Relaxed structures from a DFT study of an adlayer of CH3C on Ni/Si-terminated NiSi(010) (axes b < a < c)

They can include metastable forms and reference structures, such as a clean host or a free molecule. Learned potentials proposed many of the starting structures, and made any amorphous part.

A slab (C20H30Ni40Si40), relaxed in rev-vdW-DF2 with the first 32 atoms held:
130
Lattice="11.2008 0 0 -5.6004 10.3126 0 0 0 22.5" pbc="T T F"
Ni 1.742 0.04 6
Ni 7.342 0.04 6
Si -0.473 0.931 6
Si 5.128 0.931 6
Ni 1.058 2.618 6
Ni 6.659 2.618 6
Si 3.273 3.509 6
Si 8.873 3.509 6
Ni 1.742 5.196 6
Ni 7.343 5.196 6
Si -0.473 6.087 6
Si 5.128 6.087 6
Ni 1.058 7.774 6
Ni 6.659 7.774 6
Si -2.328 8.666 6
Si 3.273 8.666 6
Si 2.328 1.647 7.682
Si 7.928 1.647 7.682
Ni -1.058 2.538 7.682
Ni 4.542 2.538 7.682
Si 0.473 4.225 7.682
Si 6.073 4.225 7.682
Ni -1.742 5.117 7.682
Ni 3.858 5.117 7.682
Si -3.273 6.803 7.682
Si 2.328 6.803 7.682
Ni -1.058 7.695 7.682
Ni 4.542 7.695 7.682
Si 0.473 9.382 7.682
Si 6.073 9.382 7.682
Ni -1.742 10.273 7.682
Ni 3.858 10.273 7.682
Ni 1.77 0.022 9.306
Si -0.438 0.875 9.315
Si 5.156 0.941 9.334
Ni 1.019 2.632 9.289
Si 3.215 3.518 9.295
Si 8.841 3.526 9.315
Si 5.171 6.136 9.3
Si -2.334 8.623 9.346
Ni 7.359 0.034 9.418
Ni 6.667 2.63 9.445
Ni 1.725 5.238 9.377
Ni 7.332 5.224 9.439
Si -0.481 6.073 9.357
Ni 1.046 7.789 9.359
Ni 6.672 7.79 9.381
Si 3.297 8.665 9.398
Ni 3.878 5.149 10.833
Si 2.27 1.63 10.891
Ni -1.045 2.497 10.873
Ni -1.771 10.282 10.916
Ni 4.459 2.549 10.989
Si 0.497 4.175 11.025
Ni -1.092 7.632 11.02
Si 0.381 9.399 11.041
Si 8.025 1.601 11.081
Si 5.992 4.232 11.079
Ni -1.763 5.039 11.074
Si 2.344 6.903 11.068
Ni 4.581 7.684 11.12
Si -4.968 9.393 11.063
Ni 3.984 10.267 11.079
Si -3.292 6.903 11.174
Ni 1.853 5.219 12.502
Ni 6.618 2.474 12.591
Ni 1.095 2.555 12.585
Si -0.305 5.918 12.604
Ni 0.921 7.847 12.635
Ni 7.221 5.219 12.693
Ni 1.705 10.291 12.661
Ni 1.895 0.195 12.831
Si 4.338 1.124 12.83
Si 3.288 3.443 12.764
Si 9.123 3.456 12.817
Si -0.477 0.898 12.922
Si 4.881 6.042 12.859
Si 3.882 8.851 12.927
Ni 6.676 8.179 13.027
Si -1.663 8.052 13.132
C 5.952 0.928 13.685
C 2.737 1.836 13.738
C 3.578 4.999 13.7
C 2.248 8.639 13.731
C -0.739 2.535 13.753
C 7.568 3.687 13.797
C 6.317 6.487 13.928
C -3.011 9.028 13.895
C 5.289 9.611 13.957
C -0.77 6.838 14.117
C 6.047 0.799 15.184
C -0.471 2.85 15.218
C 3.358 5.169 15.202
C 1.997 8.458 15.205
C 2.654 1.953 15.255
C 7.425 3.541 15.277
H 0.099 3.787 15.328
C 6.47 6.426 15.415
C -2.87 9.103 15.398
C 5.058 9.758 15.447
H 7.083 0.717 15.543
H 2.301 5.054 15.495
H 3.68 6.163 15.541
H 2.298 7.449 15.519
H 0.937 8.558 15.458
H -0.089 10.217 15.54
H 9.768 0.078 15.62
H 7.831 2.577 15.616
H 2.216 2.91 15.558
H 6.373 3.582 15.601
C -0.61 6.463 15.559
H 2.03 1.167 15.696
H 5.596 1.663 15.698
H 3.643 1.885 15.732
H 0.106 2.064 15.715
H 7.526 6.352 15.72
H -2.035 9.762 15.686
H -1.4 2.977 15.794
H 7.968 4.329 15.821
H 3.937 4.434 15.788
H 0.363 5.983 15.756
H -2.643 8.109 15.812
H 2.558 9.167 15.833
H 5.942 5.571 15.86
H -1.385 5.734 15.854
H 6.069 7.332 15.893
H -3.761 9.46 15.922
H 4.872 8.797 15.953
H -5.327 10.264 15.981
H -0.693 7.321 16.244

A slab (C20H30Ni40Si40), relaxed in rev-vdW-DF2 with the first 32 atoms held:
130
Lattice="11.2008 0 0 -5.6004 10.3126 0 0 0 22.5" pbc="T T F"
Ni 1.742 0.04 6
Ni 7.342 0.04 6
Si -0.473 0.931 6
Si 5.128 0.931 6
Ni 1.058 2.618 6
Ni 6.659 2.618 6
Si 3.273 3.509 6
Si 8.873 3.509 6
Ni 1.742 5.196 6
Ni 7.343 5.196 6
Si -0.473 6.087 6
Si 5.128 6.087 6
Ni 1.058 7.774 6
Ni 6.659 7.774 6
Si -2.328 8.666 6
Si 3.273 8.666 6
Si 2.328 1.647 7.682
Si 7.928 1.647 7.682
Ni -1.058 2.538 7.682
Ni 4.542 2.538 7.682
Si 0.473 4.225 7.682
Si 6.073 4.225 7.682
Ni -1.742 5.117 7.682
Ni 3.858 5.117 7.682
Si -3.273 6.803 7.682
Si 2.328 6.803 7.682
Ni -1.058 7.695 7.682
Ni 4.542 7.695 7.682
Si 0.473 9.382 7.682
Si 6.073 9.382 7.682
Ni -1.742 10.273 7.682
Ni 3.858 10.273 7.682
Ni 7.359 0.031 9.335
Si 5.176 0.942 9.273
Ni 6.625 2.668 9.312
Si 8.839 3.501 9.302
Ni 7.362 5.231 9.312
Si -0.428 6.125 9.315
Si 5.147 6.077 9.342
Si -2.358 8.617 9.328
Si 3.262 8.658 9.326
Ni 1.731 0.032 9.386
Si -0.471 0.908 9.383
Ni 1.053 2.61 9.396
Si 3.296 3.522 9.395
Ni 6.628 7.801 9.365
Ni 1.761 5.198 9.475
Ni 1.096 7.773 9.483
Ni -1.719 10.231 10.831
Si 7.838 1.667 10.928
Ni -1.746 5.134 10.869
Si 2.409 1.651 11.023
Ni -1.183 2.524 11.022
Ni 4.621 2.507 11.025
Si 0.368 4.153 11.04
Si 6.249 4.277 11.049
Si -3.296 6.823 10.992
Ni 4.518 7.692 10.951
Si 0.44 9.469 11.008
Ni 3.825 10.22 11.048
Ni 4.035 5.106 11.109
Ni -1.083 7.663 11.113
Si 6.045 9.442 11.133
Si 2.395 6.764 11.197
Ni 1.854 4.881 12.486
Ni 1.882 0.073 12.617
Ni 1.034 2.486 12.615
Ni 6.568 7.742 12.62
Ni 7.269 0.306 12.734
Si 5.003 0.788 12.717
Ni 6.592 2.716 12.733
Ni 1.141 8.061 12.657
Si 8.849 3.449 12.825
Si -0.65 5.968 12.772
Si 9.99 1.127 12.862
Si 4.047 3.597 12.905
Ni 7.566 5.46 12.884
Si -2.222 8.571 12.895
Si 5.18 5.946 12.973
Si 3.587 8.549 12.975
C 0.978 6.345 13.521
C 0.432 0.881 13.656
C 2.392 3.352 13.67
C 8.386 1.785 13.778
C -1.812 4.921 13.822
C -3.183 7.213 13.814
C -1.776 10.14 13.799
C 5.553 4.272 13.868
C 4.741 7.464 13.924
C 2.104 9.148 13.901
C 1.341 6.154 14.965
C 0.535 0.675 15.145
H 2.429 6.2 15.113
C 2.296 3.253 15.172
C 8.4 1.77 15.3
C -1.617 4.879 15.329
H 0.998 5.181 15.324
C -3.3 7.344 15.312
C 1.647 9.188 15.329
C -1.692 10.278 15.316
C 5.665 4.088 15.371
C 4.736 7.52 15.449
H 0.703 8.636 15.446
H -5.286 9.938 15.388
H 1.53 0.889 15.541
H 2.775 2.325 15.516
H 1.261 3.24 15.549
H 4.246 0.97 15.625
H -0.869 4.109 15.59
H 0.881 6.902 15.629
H -3.916 8.221 15.564
H 1.413 10.211 15.646
H 8.811 0.825 15.683
H -0.182 1.294 15.712
H 7.395 1.893 15.731
H 9.024 2.57 15.716
H 5.448 3.046 15.667
H 2.83 4.075 15.673
H 6.672 4.321 15.749
H -1.24 5.827 15.732
H -0.965 9.569 15.741
H 7.446 6.469 15.796
H -2.319 7.51 15.786
H 4.858 8.54 15.844
H -2.641 10.075 15.827
H 8.665 4.634 15.883
H 4.96 4.734 15.923
H 5.517 6.902 15.903
H 3.78 7.156 15.86
H 2.371 8.767 16.046

A slab (C22H33Ni40Si40), relaxed in rev-vdW-DF2 with the first 32 atoms held:
135
Lattice="11.2008 0 0 -5.6004 10.3126 0 0 0 22.5" pbc="T T F"
Ni 1.742 0.04 6
Ni 7.342 0.04 6
Si -0.473 0.931 6
Si 5.128 0.931 6
Ni 1.058 2.618 6
Ni 6.659 2.618 6
Si 3.273 3.509 6
Si 8.873 3.509 6
Ni 1.742 5.196 6
Ni 7.343 5.196 6
Si -0.473 6.087 6
Si 5.128 6.087 6
Ni 1.058 7.774 6
Ni 6.659 7.774 6
Si -2.328 8.666 6
Si 3.273 8.666 6
Si 2.328 1.647 7.682
Si 7.928 1.647 7.682
Ni -1.058 2.538 7.682
Ni 4.542 2.538 7.682
Si 0.473 4.225 7.682
Si 6.073 4.225 7.682
Ni -1.742 5.117 7.682
Ni 3.858 5.117 7.682
Si -3.273 6.803 7.682
Si 2.328 6.803 7.682
Ni -1.058 7.695 7.682
Ni 4.542 7.695 7.682
Si 0.473 9.382 7.682
Si 6.073 9.382 7.682
Ni -1.742 10.273 7.682
Ni 3.858 10.273 7.682
Si 5.165 0.913 9.308
Ni 6.648 2.627 9.32
Si 3.2 3.529 9.303
Si 8.872 3.476 9.336
Ni 7.408 5.221 9.286
Si 5.203 6.1 9.275
Si 3.231 8.696 9.294
Ni 1.766 0.027 9.374
Ni 7.332 0.032 9.385
Si -0.483 0.912 9.386
Ni 1.027 2.602 9.418
Ni 1.705 5.213 9.438
Si -0.5 6.12 9.367
Ni 6.677 7.819 9.354
Si -2.302 8.606 9.397
Ni 1.042 7.803 9.461
Ni 4.545 2.597 10.83
Ni 4.532 7.707 10.821
Si 6.155 4.292 10.887
Ni -1.674 10.23 10.912
Si 2.442 1.633 11.021
Si 7.808 1.624 10.987
Ni -1.776 5.074 10.966
Ni 3.953 5.149 10.958
Si -3.329 6.781 11.03
Si 2.416 6.808 11.042
Ni -1.186 2.485 11.101
Si 0.36 4.151 11.076
Si -5.101 9.44 11.095
Ni 3.863 10.226 11.1
Ni -1.112 7.626 11.22
Si 0.472 9.47 11.201
Ni 1.108 2.5 12.617
Ni 1.789 5.035 12.584
Ni 1.166 7.723 12.642
Ni 6.5 7.775 12.556
Ni -3.592 10.292 12.642
Ni 6.324 2.867 12.697
Si 3.999 3.712 12.767
Ni 7.378 5.134 12.807
Si -0.524 5.981 12.768
Si 5.048 6.052 12.795
Si 3.467 8.616 12.817
Si 10.259 1.036 12.913
Si 8.552 3.099 12.871
Si 4.532 0.306 13.016
Ni 7.331 0.531 12.959
Si -2.48 8.12 13.069
C 0.683 0.819 13.704
C 2.426 3.467 13.657
C 5.554 4.444 13.748
C 4.727 7.598 13.738
C 5.8 1.371 13.799
C 0.958 6.239 13.85
C 2.015 9.118 13.825
C -1.942 5.442 13.946
C 8.875 1.645 14.018
C -1.987 9.539 14.121
C -2.777 6.568 14.175
H -0.864 3.804 14.878
C -1.615 4.565 15.137
C 0.878 0.678 15.185
C 2.339 3.346 15.153
C 4.699 7.822 15.247
C 5.748 1.586 15.283
C 5.542 4.542 15.264
C 1.105 6.138 15.329
C 1.692 9.056 15.281
H 0.612 8.913 15.439
H 1.917 0.821 15.479
C 9.018 1.498 15.509
H 2.878 2.454 15.511
H 1.306 3.253 15.521
H 8.701 4.057 15.541
H 4.444 8.865 15.488
H -5.018 9.981 15.51
H 4.767 1.978 15.588
H 6.496 2.302 15.632
H 5.372 5.577 15.583
C -3.242 6.78 15.592
C -1.995 9.559 15.637
H 4.758 3.939 15.733
H 2.789 4.214 15.657
H 6.496 4.223 15.709
H 0.799 5.153 15.695
H 2.147 6.28 15.656
H 3.931 7.196 15.734
H -3.874 7.662 15.686
H 9.358 0.486 15.778
H 5.899 0.653 15.84
H 0.281 1.391 15.771
H 5.638 7.601 15.759
H 2.211 8.246 15.801
H 1.969 9.979 15.802
H 9.776 2.183 15.919
H 0.483 6.881 15.855
H -1.202 5.177 15.955
H 7.426 5.917 16.006
H -1.245 8.85 16.032
H 3.851 0.227 16.056
H 8.101 1.699 16.079
H -2.952 9.266 16.077
H -2.361 6.941 16.238

A slab (C22H33Ni40Si40), relaxed in rev-vdW-DF2 with the first 32 atoms held:
135
Lattice="11.2008 0 0 -5.6004 10.3126 0 0 0 22.5" pbc="T T F"
Ni 1.742 0.04 6
Ni 7.342 0.04 6
Si -0.473 0.931 6
Si 5.128 0.931 6
Ni 1.058 2.618 6
Ni 6.659 2.618 6
Si 3.273 3.509 6
Si 8.873 3.509 6
Ni 1.742 5.196 6
Ni 7.343 5.196 6
Si -0.473 6.087 6
Si 5.128 6.087 6
Ni 1.058 7.774 6
Ni 6.659 7.774 6
Si -2.328 8.666 6
Si 3.273 8.666 6
Si 2.328 1.647 7.682
Si 7.928 1.647 7.682
Ni -1.058 2.538 7.682
Ni 4.542 2.538 7.682
Si 0.473 4.225 7.682
Si 6.073 4.225 7.682
Ni -1.742 5.117 7.682
Ni 3.858 5.117 7.682
Si -3.273 6.803 7.682
Si 2.328 6.803 7.682
Ni -1.058 7.695 7.682
Ni 4.542 7.695 7.682
Si 0.473 9.382 7.682
Si 6.073 9.382 7.682
Ni -1.742 10.273 7.682
Ni 3.858 10.273 7.682
Ni 7.333 0.037 9.342
Si -0.397 0.97 9.316
Ni 6.621 2.627 9.304
Si 8.846 3.505 9.312
Ni 7.347 5.182 9.339
Si 5.191 6.021 9.286
Ni 6.673 7.805 9.335
Si 3.209 8.659 9.264
Ni 1.791 0.083 9.424
Si 5.112 0.915 9.374
Si 3.286 3.525 9.382
Ni 1.727 5.2 9.424
Si -0.496 6.102 9.387
Ni 1.033 7.773 9.386
Si -2.324 8.687 9.358
Ni 1.088 2.66 9.459
Ni 4.592 7.675 10.745
Si 7.87 1.655 10.902
Ni 3.892 10.285 10.877
Ni -1.141 2.569 11.015
Ni 4.622 2.551 11.003
Ni -1.828 5.107 11.017
Ni 3.94 5.117 10.997
Si -3.352 6.749 10.984
Si 2.394 6.796 11.021
Si 0.456 9.358 11.014
Si 2.475 1.714 11.112
Si 6.164 4.192 11.111
Si 0.353 4.29 11.082
Ni -1.158 7.684 11.067
Si -5.133 9.462 11.088
Ni -1.661 10.234 11.134
Ni 6.512 7.712 12.529
Si 3.45 8.611 12.489
Ni 1.08 2.708 12.618
Ni 1.672 5.273 12.634
Ni 1.978 10.28 12.612
Ni 1.808 0.194 12.655
Ni 6.689 2.39 12.705
Ni 1.166 7.892 12.715
Si 10.03 1.082 12.771
Si 4.817 6.21 12.848
Si -2.549 8.549 12.811
Si 8.77 3.275 12.851
Ni 7.263 5.201 12.885
Si -1.454 5.961 13.124
Si 4.316 3.383 13.177
Si 4.839 0.253 13.333
C 2.452 3.673 13.551
C 0.32 6.428 13.604
C 0.432 1.081 13.655
C 8.363 1.516 13.7
C -3.124 6.929 13.711
C 4.622 7.856 13.682
C 0.682 9.42 13.811
C 5.345 4.812 13.901
C 5.114 1.935 14.018
C -2.039 4.505 14.121
C -2.294 9.841 14.071
C 2.235 3.793 15.049
C 0.484 6.315 15.109
C 0.506 1.221 15.152
C 8.477 1.381 15.208
C -3.309 7.1 15.21
C 4.512 8.184 15.164
H 1.179 3.741 15.338
C 0.972 9.236 15.277
H 4.191 9.224 15.309
H 2.64 4.737 15.449
C 5.435 5.028 15.401
H -4.023 7.898 15.424
H 8.714 0.351 15.501
H 1.524 1.392 15.502
C 5.298 2.024 15.529
H -0.096 2.063 15.524
H 0.258 5.301 15.453
H 1.493 6.566 15.468
H 1.819 8.565 15.472
H 9.28 1.999 15.608
H 2.749 2.979 15.588
C -2.034 4.378 15.624
H -0.227 6.972 15.634
C -2.494 9.967 15.563
H 0.129 0.316 15.656
H 7.571 1.671 15.744
H 5.497 6.085 15.666
H 7.523 6.196 15.694
H -2.366 7.379 15.705
H 3.771 7.545 15.677
H 5.454 8.078 15.718
H 6.114 2.694 15.825
H 6.322 4.544 15.835
H 0.096 8.826 15.805
H 1.202 10.181 15.775
H 3.249 0.689 15.905
H -1.182 3.752 15.945
H 4.572 4.608 15.938
H -3.48 9.648 15.918
H 5.475 1.056 16.01
H 4.403 2.436 16.028
H 8.262 3.9 16.027
H -1.902 5.333 16.142
H -1.744 9.369 16.112

A slab (C22H33Ni40Si40), relaxed in rev-vdW-DF2 with the first 32 atoms held:
135
Lattice="11.2008 0 0 -5.6004 10.3126 0 0 0 22.5" pbc="T T F"
Ni 1.742 0.04 6
Ni 7.342 0.04 6
Si -0.473 0.931 6
Si 5.128 0.931 6
Ni 1.058 2.618 6
Ni 6.659 2.618 6
Si 3.273 3.509 6
Si 8.873 3.509 6
Ni 1.742 5.196 6
Ni 7.343 5.196 6
Si -0.473 6.087 6
Si 5.128 6.087 6
Ni 1.058 7.774 6
Ni 6.659 7.774 6
Si -2.328 8.666 6
Si 3.273 8.666 6
Si 2.328 1.647 7.682
Si 7.928 1.647 7.682
Ni -1.058 2.538 7.682
Ni 4.542 2.538 7.682
Si 0.473 4.225 7.682
Si 6.073 4.225 7.682
Ni -1.742 5.117 7.682
Ni 3.858 5.117 7.682
Si -3.273 6.803 7.682
Si 2.328 6.803 7.682
Ni -1.058 7.695 7.682
Ni 4.542 7.695 7.682
Si 0.473 9.382 7.682
Si 6.073 9.382 7.682
Ni -1.742 10.273 7.682
Ni 3.858 10.273 7.682
Si 5.166 0.913 9.307
Ni 6.649 2.627 9.319
Si 3.2 3.529 9.303
Si 8.872 3.476 9.336
Ni 7.408 5.221 9.286
Si 5.203 6.099 9.275
Si 3.231 8.695 9.293
Ni 1.766 0.027 9.373
Ni 7.333 0.032 9.384
Si -0.484 0.912 9.385
Ni 1.027 2.601 9.418
Ni 1.705 5.212 9.439
Si -0.499 6.12 9.367
Ni 6.677 7.819 9.356
Si -2.301 8.605 9.398
Ni 1.042 7.803 9.461
Ni 4.546 2.597 10.828
Ni 4.532 7.707 10.821
Si 6.157 4.291 10.887
Ni -1.674 10.229 10.91
Si 2.443 1.632 11.021
Si 7.807 1.623 10.988
Ni -1.775 5.074 10.965
Ni 3.955 5.148 10.959
Si -3.327 6.78 11.031
Si 2.417 6.807 11.042
Ni -1.187 2.484 11.102
Si 0.361 4.149 11.076
Si -5.102 9.441 11.092
Ni 3.861 10.226 11.099
Ni -1.111 7.625 11.223
Si 0.472 9.47 11.2
Ni 1.108 2.497 12.617
Ni 1.792 5.031 12.581
Ni 1.167 7.725 12.642
Ni 6.499 7.777 12.553
Ni -3.591 10.289 12.64
Ni 6.324 2.864 12.696
Si 4.002 3.709 12.767
Ni 7.381 5.13 12.809
Si -0.517 5.977 12.766
Si 5.051 6.05 12.795
Si 3.468 8.614 12.818
Si 10.258 1.033 12.913
Si 8.551 3.095 12.873
Si 4.526 0.298 13.017
Ni 7.328 0.526 12.958
Si -2.483 8.107 13.076
C 0.683 0.813 13.702
C 2.428 3.462 13.654
C 5.557 4.443 13.748
C 4.729 7.596 13.738
C 5.796 1.366 13.796
C 0.965 6.239 13.848
C 2.017 9.116 13.827
C -1.93 5.43 13.945
C 8.872 1.638 14.019
C -1.989 9.53 14.123
C -2.766 6.554 14.181
H -0.85 3.786 14.865
C -1.597 4.549 15.131
C 0.878 0.67 15.184
C 2.34 3.338 15.151
C 4.709 7.822 15.247
C 5.741 1.581 15.28
C 5.549 4.542 15.264
C 1.119 6.136 15.325
C 1.692 9.053 15.283
H 0.614 8.9 15.44
H 1.917 0.817 15.479
C 9.016 1.49 15.51
H 2.878 2.445 15.505
H 1.308 3.245 15.518
H 8.72 4.043 15.541
H 4.444 8.863 15.487
H -5.011 9.97 15.505
H 4.763 1.98 15.583
H 6.493 2.292 15.631
H 5.394 5.579 15.583
H 2.163 6.28 15.647
C -3.223 6.759 15.602
C -1.998 9.551 15.639
H 4.758 3.949 15.735
H 2.792 4.203 15.657
H 6.499 4.21 15.707
H 0.818 5.15 15.692
H 3.952 7.189 15.741
H -3.861 7.636 15.703
H 9.351 0.477 15.779
H 5.886 0.646 15.837
H 0.276 1.377 15.771
H 5.655 7.614 15.752
H 2.22 8.25 15.806
H 1.958 9.981 15.803
H 9.776 2.171 15.92
H -1.176 5.159 15.947
H 0.498 6.875 15.856
H 7.455 5.892 16.02
H -1.245 8.848 16.036
H 3.84 0.222 16.057
H 8.099 1.695 16.079
H -2.955 9.253 16.078
H -2.338 6.926 16.242

A slab (C22H33Ni40Si40), relaxed in rev-vdW-DF2 with the first 32 atoms held:
135
Lattice="11.2008 0 0 -5.6004 10.3126 0 0 0 22.5" pbc="T T F"
Ni 1.742 0.04 6
Ni 7.342 0.04 6
Si -0.473 0.931 6
Si 5.128 0.931 6
Ni 1.058 2.618 6
Ni 6.659 2.618 6
Si 3.273 3.509 6
Si 8.873 3.509 6
Ni 1.742 5.196 6
Ni 7.343 5.196 6
Si -0.473 6.087 6
Si 5.128 6.087 6
Ni 1.058 7.774 6
Ni 6.659 7.774 6
Si -2.328 8.666 6
Si 3.273 8.666 6
Si 2.328 1.647 7.682
Si 7.928 1.647 7.682
Ni -1.058 2.538 7.682
Ni 4.542 2.538 7.682
Si 0.473 4.225 7.682
Si 6.073 4.225 7.682
Ni -1.742 5.117 7.682
Ni 3.858 5.117 7.682
Si -3.273 6.803 7.682
Si 2.328 6.803 7.682
Ni -1.058 7.695 7.682
Ni 4.542 7.695 7.682
Si 0.473 9.382 7.682
Si 6.073 9.382 7.682
Ni -1.742 10.273 7.682
Ni 3.858 10.273 7.682
Si -0.396 0.963 9.317
Ni 6.614 2.634 9.301
Si 8.827 3.498 9.293
Ni 7.34 5.194 9.349
Si 5.189 6.029 9.285
Si -0.473 6.136 9.342
Ni 6.661 7.802 9.32
Si 3.207 8.677 9.258
Ni 7.318 0.042 9.356
Ni 1.8 0.065 9.432
Si 5.11 0.914 9.371
Si 3.287 3.508 9.386
Ni 1.734 5.197 9.441
Ni 1.04 7.788 9.372
Si -2.315 8.653 9.395
Ni 1.095 2.642 9.453
Ni 4.575 7.689 10.732
Si 7.841 1.673 10.919
Ni -1.783 5.13 10.9
Ni 3.878 10.309 10.875
Ni 4.625 2.55 11.002
Ni -1.159 2.576 10.999
Ni 3.939 5.12 10.977
Si -3.401 6.771 11.01
Si 2.394 6.817 11.014
Si 2.487 1.657 11.12
Si 6.156 4.206 11.13
Si 0.373 4.25 11.07
Si 0.462 9.333 11.054
Si 6.056 9.458 11.079
Ni -1.636 10.213 11.116
Ni -1.202 7.636 11.197
Si 3.454 8.65 12.484
Ni 7.591 0.028 12.643
Ni 1.068 2.605 12.588
Ni 1.753 5.197 12.595
Ni 6.415 7.736 12.587
Ni 1.824 0.07 12.669
Ni 6.673 2.445 12.731
Si 9.998 1.117 12.776
Si 8.732 3.372 12.779
Ni 1.247 7.92 12.759
Ni 7.221 5.273 12.946
Si -0.93 5.99 12.914
Si 4.745 6.189 12.862
Si -2.524 8.274 12.991
Si 4.28 3.332 13.179
Si 4.86 0.192 13.326
C 0.411 0.977 13.628
C 2.423 3.592 13.552
C 8.394 1.667 13.73
C 4.566 7.846 13.691
C 0.649 6.391 13.76
C -2.086 4.839 13.853
C 5.246 4.786 13.924
C -3.458 6.891 13.883
C 0.746 9.422 13.864
C 5.101 1.888 14.006
C -2.246 9.72 14.059
C 2.144 3.573 15.039
C 0.477 0.991 15.133
C 8.501 1.554 15.242
C 4.381 8.156 15.169
H 1.071 3.532 15.274
C 0.782 6.307 15.257
H 3.984 9.172 15.308
C 1.035 9.299 15.335
C -1.935 4.642 15.351
C 5.292 4.992 15.426
C -3.535 7.037 15.378
H 0.138 0.028 15.544
H 1.483 1.168 15.507
C 5.274 1.993 15.519
H 2.606 2.697 15.519
H -1.097 3.952 15.546
H 2.554 4.463 15.542
H 8.811 0.546 15.55
H -0.163 1.766 15.579
H 9.248 2.238 15.649
H 0.525 5.316 15.643
H 1.797 6.543 15.612
H 3.664 7.468 15.648
H -4.235 7.841 15.634
H 1.851 8.603 15.555
C -2.441 9.872 15.554
H 5.31 6.047 15.703
H 0.091 7.009 15.749
H 7.569 1.784 15.761
H 6.067 2.688 15.815
H 8.369 4.2 15.81
H -2.566 7.342 15.799
H 5.301 8.106 15.765
H 1.307 10.254 15.792
H 3.292 0.597 15.884
H 4.431 4.534 15.937
H 6.182 4.529 15.88
H -1.701 5.562 15.894
H 7.343 6.141 15.909
H 0.148 8.943 15.886
H -3.418 9.542 15.916
H 5.479 1.036 16.009
H 4.365 2.383 16.006
H -1.685 9.282 16.106

A slab (C26H39Ni40Si40), relaxed in rev-vdW-DF2 with the first 32 atoms held:
145
Lattice="11.2008 0 0 -5.6004 10.3126 0 0 0 22.5" pbc="T T F"
Ni 1.742 0.04 6
Ni 7.342 0.04 6
Si -0.473 0.931 6
Si 5.128 0.931 6
Ni 1.058 2.618 6
Ni 6.659 2.618 6
Si 3.273 3.509 6
Si 8.873 3.509 6
Ni 1.742 5.196 6
Ni 7.343 5.196 6
Si -0.473 6.087 6
Si 5.128 6.087 6
Ni 1.058 7.774 6
Ni 6.659 7.774 6
Si -2.328 8.666 6
Si 3.273 8.666 6
Si 2.328 1.647 7.682
Si 7.928 1.647 7.682
Ni -1.058 2.538 7.682
Ni 4.542 2.538 7.682
Si 0.473 4.225 7.682
Si 6.073 4.225 7.682
Ni -1.742 5.117 7.682
Ni 3.858 5.117 7.682
Si -3.273 6.803 7.682
Si 2.328 6.803 7.682
Ni -1.058 7.695 7.682
Ni 4.542 7.695 7.682
Si 0.473 9.382 7.682
Si 6.073 9.382 7.682
Ni -1.742 10.273 7.682
Ni 3.858 10.273 7.682
Si 5.308 6.089 9.196
Si 3.117 8.692 9.192
Si -0.44 0.954 9.307
Ni 1.086 2.6 9.308
Ni 6.598 2.644 9.314
Si 8.847 3.498 9.333
Ni 1.756 0.095 9.41
Ni 7.259 0.073 9.368
Si 3.306 3.511 9.374
Ni 1.74 5.173 9.419
Ni 7.429 5.213 9.379
Si -0.489 6.022 9.384
Ni 1.005 7.74 9.423
Ni 6.735 7.835 9.411
Si -2.292 8.769 9.409
Si 5.024 0.956 9.453
Ni 4.487 7.723 10.645
Ni 4.052 5.231 10.79
Ni 3.792 10.289 10.84
Si 7.773 1.739 11.002
Ni -1.2 2.468 10.999
Si 0.397 4.023 10.953
Ni -1.127 7.633 10.963
Si 0.42 9.38 11.023
Si 5.999 9.479 11.027
Ni 4.572 2.639 11.075
Si 6.177 4.232 11.124
Si -3.278 6.728 11.101
Si 2.291 6.674 11.139
Si 2.353 1.749 11.156
Ni -1.676 5.033 11.158
Ni 3.959 0.053 11.349
Ni 2.351 4.246 12.061
Si 3.386 8.648 12.411
Ni 6.389 7.782 12.485
Ni 1.724 0.115 12.611
Ni 7.533 0.015 12.662
C 1.5 5.933 12.722
Si 9.988 0.99 12.761
Si 4.806 6.221 12.751
Ni 0.971 8.015 12.839
Ni 0.858 2.528 12.884
Ni 6.85 2.554 12.99
Ni 7.021 5.371 13.02
Si -0.316 5.505 13.002
Si 9.133 3.415 13.112
Si -2.101 7.947 13.094
Si 5.217 0.333 13.341
Si 4.393 3.21 13.32
C -2.126 9.766 13.397
C 4.498 7.862 13.609
C 0.324 0.789 13.711
C 8.447 1.5 13.741
C 2.484 3.146 13.702
C -3.599 7.053 13.832
C -0.644 7.12 13.884
C -0.45 3.87 13.974
C 4.964 4.876 13.995
C 7.738 4.09 14.148
C 2.004 6.15 14.127
C 0.819 9.442 14.07
H 3.042 5.857 14.212
C 5.285 1.916 14.27
H 1.96 7.202 14.445
H 1.407 5.593 14.852
C -2.368 10.179 14.869
H 3.034 0.935 14.971
C 4.265 8.128 15.084
C 0.383 0.549 15.191
C 8.567 1.411 15.239
C 2.409 3.236 15.205
H 3.911 9.152 15.238
C -3.839 7.353 15.288
H -3.198 9.626 15.3
C -0.699 7.056 15.405
H -4.364 8.307 15.402
H -5.261 9.791 15.418
H 8.962 0.435 15.542
C -0.382 3.89 15.497
C 4.762 5.111 15.476
H 3.492 7.474 15.512
C 1.137 9.238 15.522
H -1.499 9.954 15.512
H 9.267 2.153 15.629
H 1.629 2.605 15.629
H 2.217 4.244 15.585
C 7.696 4.277 15.628
H 1.285 0.928 15.678
H -0.46 0.994 15.723
H 3.346 2.934 15.68
H 3.72 5.376 15.71
H -1.363 6.236 15.709
H 5.135 7.99 15.728
H 7.622 1.563 15.756
C 5.424 1.861 15.785
H 6.771 6.6 15.812
H 1.605 8.273 15.757
H -0.173 2.903 15.93
H -1.321 4.219 15.945
H 0.376 4.564 15.911
H 8.331 5.138 15.882
H 5.337 5.947 15.875
H 0.269 6.843 15.882
H -2.913 7.46 15.862
H -1.082 7.969 15.875
H 1.833 9.986 15.902
H 6.716 4.533 16.025
H 5.912 0.951 16.14
H 4.953 4.228 16.09
H 5.982 2.701 16.209
H 8.061 3.432 16.219
H 0.243 9.306 16.159
H 4.446 1.849 16.299
